Relaxed surfaces of SPLi5 (P63/mmc)

Miller indices refer to the conventional cell with roughly a = 4.2 Å, c = 14.0 Å. A slab's termination, or an adsorbate's site, needn't be the most stable one. Unless it was free, the lattice is the bulk crystal's, which may come from another functional.

A (0001) slab (10 Li, 2 P and 2 S atoms), relaxed in r2SCAN with the first 6 atoms held:
14
Lattice="4.1432 0 0 -2.0716 3.5881 0 0 0 26.8197" pbc="T T F"
Li 2.072 1.196 10.915
S 0 0 11.792
Li 0 2.392 12.67
Li 0 0 14.15
Li 2.072 1.196 15.353
P 0 2.392 15.353
Li 0 0 7.056
P 2.072 1.196 8.21
Li 0 2.392 8.261
Li 0 0 9.442
Li 0 0 16.564
Li 0 2.392 18.006
S 0 0 18.936
Li 2.072 1.196 19.527

A (10-10) slab (30 Li, 6 P and 6 S atoms), relaxed in r2SCAN:
42
Lattice="4.1432 0 0 0 14.2403 0 0 0 26.0204" pbc="T T F"
Li 2.072 10.68 7.097
P 0 10.68 8.32
Li 0 8.122 8.509
Li 0 13.238 8.509
Li 2.072 2.267 9.422
Li 2.072 4.853 9.422
S 2.072 7.181 9.494
Li 2.072 9.508 9.532
Li 2.072 11.853 9.532
S 2.072 14.18 9.494
P 0 3.56 10.386
Li 0 0.854 10.623
Li 0 6.266 10.623
Li 0 10.68 10.733
Li 2.072 3.56 11.675
Li 2.072 8.004 11.857
P 2.072 10.68 11.939
Li 2.072 13.357 11.857
Li 0 2.354 12.918
Li 0 4.767 12.918
S 0 0 13.01
S 0 7.12 13.01
Li 0 9.474 13.102
Li 0 11.887 13.102
P 2.072 3.56 14.081
Li 2.072 0.884 14.164
Li 2.072 6.237 14.164
Li 2.072 10.68 14.345
Li 0 3.56 15.287
Li 0 7.974 15.398
Li 0 13.386 15.398
P 0 10.68 15.634
S 2.072 0.061 16.526
Li 2.072 2.387 16.489
Li 2.072 4.733 16.489
S 2.072 7.06 16.526
Li 2.072 9.387 16.599
Li 2.072 11.973 16.599
Li 0 1.002 17.511
Li 0 6.118 17.511
P 0 3.56 17.701
Li 2.072 3.56 18.924

A (21-30) slab (80 Li, 16 P and 16 S atoms), relaxed in r2SCAN:
112
Lattice="10.9619 0 0 0 14.2403 0 0 0 25.3615" pbc="T T F"
Li 2.464 10.68 7.012
P 4.774 10.68 7.59
Li 4.734 8.07 7.669
Li 4.734 13.291 7.669
Li 6.904 2.296 7.996
Li 6.904 4.824 7.996
S 6.971 7.134 8.116
Li 6.853 9.406 8.066
Li 6.853 11.955 8.066
S 6.971 14.226 8.116
P 9.149 3.56 8.343
Li 9.6 10.68 8.354
Li 9.104 1.03 8.478
Li 9.104 6.09 8.478
Li 0.487 3.56 8.598
P 0.9 10.68 8.884
Li 0.948 8.159 9.081
Li 0.948 13.201 9.081
Li 3.241 9.513 9.34
Li 3.241 11.848 9.34
Li 3.258 2.251 9.365
Li 3.258 4.869 9.365
S 3.14 7.169 9.365
S 3.14 14.191 9.365
P 5.368 3.56 9.63
Li 5.488 0.803 9.808
Li 5.488 6.317 9.808
Li 5.521 10.68 9.844
Li 7.709 3.56 10.184
Li 7.833 7.993 10.214
P 7.915 10.68 10.152
Li 7.833 13.367 10.214
Li 10.083 2.369 10.573
Li 10.083 4.751 10.573
S 10.191 7.124 10.598
S 10.191 14.236 10.598
Li 10.197 9.488 10.684
Li 10.197 11.873 10.684
P 1.514 3.56 10.873
Li 1.54 0.881 11.052
Li 1.54 6.239 11.052
Li 1.629 10.68 11.148
Li 3.864 3.56 11.475
Li 3.91 7.991 11.573
Li 3.91 13.369 11.573
P 3.979 10.68 11.652
Li 6.208 2.347 11.972
Li 6.208 4.773 11.972
S 6.287 7.129 12.062
Li 6.252 9.451 12.058
Li 6.252 11.909 12.058
S 6.287 14.232 12.062
P 8.581 3.56 12.435
Li 8.6 0.88 12.457
Li 8.6 6.24 12.457
Li 8.627 10.68 12.527
Li 10.948 3.56 12.835
Li 0.013 8 12.904
P 0.032 10.68 12.927
Li 0.013 13.36 12.904
S 2.326 0.009 13.3
Li 2.361 2.331 13.304
Li 2.361 4.789 13.304
S 2.326 7.112 13.3
Li 2.405 9.468 13.389
Li 2.405 11.893 13.389
P 4.634 3.56 13.71
Li 4.703 0.871 13.788
Li 4.703 6.249 13.788
Li 4.749 10.68 13.886
Li 6.984 3.56 14.213
Li 7.073 8.001 14.31
Li 7.073 13.359 14.31
P 7.099 10.68 14.488
Li 9.377 2.367 14.678
Li 9.377 4.753 14.678
S 9.384 0.004 14.763
S 9.384 7.116 14.763
Li 9.492 9.489 14.789
Li 9.492 11.871 14.789
Li 0.78 0.873 15.147
Li 0.78 6.247 15.147
P 0.697 3.56 15.209
Li 0.903 10.68 15.177
Li 3.092 3.56 15.518
Li 3.125 7.924 15.554
Li 3.125 13.437 15.554
P 3.245 10.68 15.731
S 5.473 0.049 15.997
Li 5.372 2.392 16.021
Li 5.372 4.728 16.021
S 5.473 7.071 15.997
Li 5.355 9.371 15.996
Li 5.355 11.99 15.996
Li 7.665 1.039 16.28
Li 7.665 6.081 16.28
P 7.713 3.56 16.478
Li 8.126 10.68 16.764
Li 10.471 8.151 16.883
Li 10.471 13.21 16.883
Li 9.975 3.56 17.008
P 10.426 10.68 17.019
S 1.641 0.014 17.246
S 1.641 7.106 17.246
Li 1.76 2.286 17.295
Li 1.76 4.834 17.295
Li 1.709 9.416 17.365
Li 1.709 11.944 17.365
Li 3.879 0.949 17.693
Li 3.879 6.171 17.693
P 3.839 3.56 17.771
Li 6.149 3.56 18.349

A (10-11) slab (60 Li, 12 P and 12 S atoms), relaxed in r2SCAN:
84
Lattice="8.2864 0 0 2.0716 14.6854 0 0 0 24.4981" pbc="T T F"
S 10.31 14.591 7.211
Li 8.241 2.178 7.315
Li 4.093 11.141 7.351
Li 8.35 11.205 7.365
Li 4.147 2.342 7.615
Li 2.078 8.074 8.086
Li 6.214 8.101 8.051
Li 4.145 4.742 8.244
Li 8.287 4.671 8.234
P 6.222 10.632 8.516
Li 1.67 0.568 8.56
Li 6.583 0.573 8.628
P 2.073 10.535 8.586
P 2.095 3.174 8.787
P 6.187 3.189 8.794
S 4.152 6.949 8.867
S 8.282 6.921 8.856
Li 2.072 13.053 8.924
Li 4.173 9.232 9.329
Li 8.266 9.233 9.278
Li 6.225 12.922 9.448
Li 2.073 5.811 9.737
Li 6.214 5.836 9.722
Li 8.286 2.736 9.988
Li 4.142 2.865 10.099
Li 4.019 11.453 10.053
Li 8.428 11.455 10.108
S 4.187 13.777 10.501
S 8.239 13.772 10.556
Li 6.231 10.009 10.849
Li 2.066 9.777 10.851
Li 2.117 1.391 11.088
Li 6.169 1.367 11.182
Li 8.285 7.192 11.339
Li 4.146 7.201 11.354
Li 6.254 3.775 11.481
Li 2.037 3.757 11.564
Li 2.09 14.321 11.774
Li 6.194 14.366 11.879
P 4.154 9.75 12.065
P 8.285 9.769 12.121
S 2.068 6.032 12.249
S 6.218 6.023 12.249
P 4.132 2.305 12.433
P 8.288 2.286 12.377
Li 4.164 12.374 12.619
Li 8.268 12.42 12.725
Li 6.249 8.298 12.934
Li 2.032 8.28 13.017
Li 4.14 4.854 13.144
Li 8.288 4.863 13.159
Li 2.118 10.688 13.317
Li 6.169 10.664 13.41
Li 2.055 2.047 13.649
Li 6.22 2.278 13.647
S 2.119 12.969 13.942
S 6.171 12.964 13.997
Li 4.267 0.602 14.445
Li 8.145 0.6 14.39
Li 4.144 9.19 14.399
Li 8.287 9.319 14.51
Li 2.072 6.219 14.776
Li 6.214 6.244 14.761
Li 4.133 13.819 15.05
Li 4.114 2.823 15.169
Li 8.307 2.823 15.22
S 4.135 5.107 15.632
S 8.291 5.134 15.642
Li 8.286 13.688 15.574
P 2.099 8.866 15.704
P 6.191 8.882 15.711
P 6.214 1.52 15.913
Li 1.704 11.482 15.871
Li 6.616 11.487 15.939
P 2.065 1.423 15.982
Li 4.141 7.314 16.254
Li 8.285 7.385 16.264
Li 2.073 3.954 16.448
Li 6.208 3.981 16.413
Li 4.139 9.714 16.884
Li 4.194 0.914 17.147
Li 8.223 0.851 17.133
Li 8.332 9.878 17.183
S 8.335 12.15 17.287
